Relaxed surfaces of NiInSb (F-43m)

Miller indices refer to the conventional cell with roughly a = 6.2 Å. A slab's termination, or an adsorbate's site, needn't be the most stable one. Unless it was free, the lattice is the bulk crystal's, which may come from another functional.

A (111) slab (3 In, 3 Ni and 3 Sb atoms), relaxed in r2SCAN with the first 5 atoms held:
9
Lattice="4.3984 0 0 -2.1992 3.8091 0 0 0 23.3182" pbc="T T F"
In 2.199 1.27 5.801
Ni 0 0 6.924
Sb 0 2.539 7.668
In 0 0 9.511
Ni 0 2.539 10.409
Sb 2.199 1.27 11.276
In 0 2.539 13.188
Ni 2.199 1.27 13.879
Sb 0 0 14.863

A (111) slab with H added as an adsorbate (1 H, 9 In, 9 Ni and 9 Sb atoms), relaxed in r2SCAN with the first 15 atoms held:
28
Lattice="0 7.6182 0 -6.5976 3.8091 0 0 0 23.3182" pbc="T T F"
Sb 0 0 5.933
Sb -2.199 3.809 5.933
Sb -4.398 7.618 5.933
Ni -2.199 1.27 6.913
Ni -4.398 5.079 6.913
Ni 0 5.079 6.913
In -4.398 2.539 7.611
In 0 2.539 7.611
In -2.199 6.349 7.611
Sb -2.199 1.27 9.511
Sb -4.398 5.079 9.511
Sb 0 5.079 9.511
Ni -4.398 2.539 10.409
Ni 0 2.539 10.409
Ni -2.199 6.349 10.409
In -6.593 3.812 11.32
In -2.2 3.807 11.313
In -4.401 7.619 11.313
Sb -0.016 2.525 13.117
Sb -2.176 6.362 13.124
Sb -4.419 10.151 13.117
Ni -2.227 3.794 13.92
Ni -4.425 7.602 13.92
Ni -0.013 7.611 14.007
In -0.026 5.016 15.02
In -4.313 5.128 15.038
In -2.267 8.897 15.02
H -6.132 4.078 15.441

A (111) slab with H added as an adsorbate (1 H, 9 In, 9 Ni and 9 Sb atoms), relaxed in r2SCAN with the first 15 atoms held:
28
Lattice="0 7.6182 0 -6.5976 3.8091 0 0 0 23.3182" pbc="T T F"
In -2.199 1.27 5.801
In -4.398 5.079 5.801
In 0 5.079 5.801
Ni 0 0 6.924
Ni -2.199 3.809 6.924
Ni -4.398 7.618 6.924
Sb -4.398 2.539 7.668
Sb 0 2.539 7.668
Sb -2.199 6.349 7.668
In 0 0 9.511
In -2.199 3.809 9.511
In -4.398 7.618 9.511
Ni -4.398 2.539 10.409
Ni 0 2.539 10.409
Ni -2.199 6.349 10.409
Sb -2.199 1.27 11.28
Sb -4.398 5.079 11.304
Sb 0 5.079 11.28
In -4.398 2.551 13.176
In -6.587 6.343 13.176
In -2.21 6.343 13.176
Ni -2.199 1.27 13.859
Ni 0 5.079 13.859
Ni -4.398 5.079 13.96
Sb -2.157 3.785 14.886
Sb -0.042 7.594 14.886
Sb -4.398 7.667 14.886
H -4.398 5.079 15.43

A (111) slab with CO added as an adsorbate (1 C, 9 In, 9 Ni, 1 O and 9 Sb atoms), relaxed in r2SCAN with the first 15 atoms held:
29
Lattice="0 7.6182 0 -6.5976 3.8091 0 0 0 23.3182" pbc="T T F"
Sb 0 0 5.933
Sb -2.199 3.809 5.933
Sb -4.398 7.618 5.933
Ni -2.199 1.27 6.913
Ni -4.398 5.079 6.913
Ni 0 5.079 6.913
In -4.398 2.539 7.611
In 0 2.539 7.611
In -2.199 6.349 7.611
Sb -2.199 1.27 9.511
Sb -4.398 5.079 9.511
Sb 0 5.079 9.511
Ni -4.398 2.539 10.409
Ni 0 2.539 10.409
Ni -2.199 6.349 10.409
In 0 0 11.339
In -2.199 3.809 11.312
In -4.398 7.618 11.312
Sb -4.453 2.571 13.111
Sb -6.597 6.285 13.11
Sb -2.144 6.38 13.112
Ni -2.199 3.809 13.891
Ni -4.397 7.618 13.891
Ni -6.596 3.809 14.153
In -2.444 1.411 15.094
In -4.153 5.22 15.094
In -6.596 8.605 15.091
C -6.597 11.426 15.904
O 0 7.617 17.063

A (111) slab with CO added as an adsorbate (1 C, 9 In, 9 Ni, 1 O and 9 Sb atoms), relaxed in r2SCAN with the first 15 atoms held:
29
Lattice="0 7.6182 0 -6.5976 3.8091 0 0 0 23.3182" pbc="T T F"
In -2.199 1.27 5.801
In -4.398 5.079 5.801
In 0 5.079 5.801
Ni 0 0 6.924
Ni -2.199 3.809 6.924
Ni -4.398 7.618 6.924
Sb -4.398 2.539 7.668
Sb 0 2.539 7.668
Sb -2.199 6.349 7.668
In 0 0 9.511
In -2.199 3.809 9.511
In -4.398 7.618 9.511
Ni -4.398 2.539 10.409
Ni 0 2.539 10.409
Ni -2.199 6.349 10.409
Sb -2.199 1.27 11.319
Sb -4.398 5.079 11.262
Sb 0 5.079 11.262
In -4.324 2.497 13.161
In -0.074 2.497 13.16
In -2.199 6.434 13.16
Ni -4.398 5.079 13.827
Ni 0 5.079 13.827
Ni -2.199 1.27 14.278
Sb -6.44 3.718 14.873
Sb -2.199 3.992 14.873
Sb -4.556 7.527 14.873
C -2.199 1.27 16.045
O -2.199 1.271 17.193
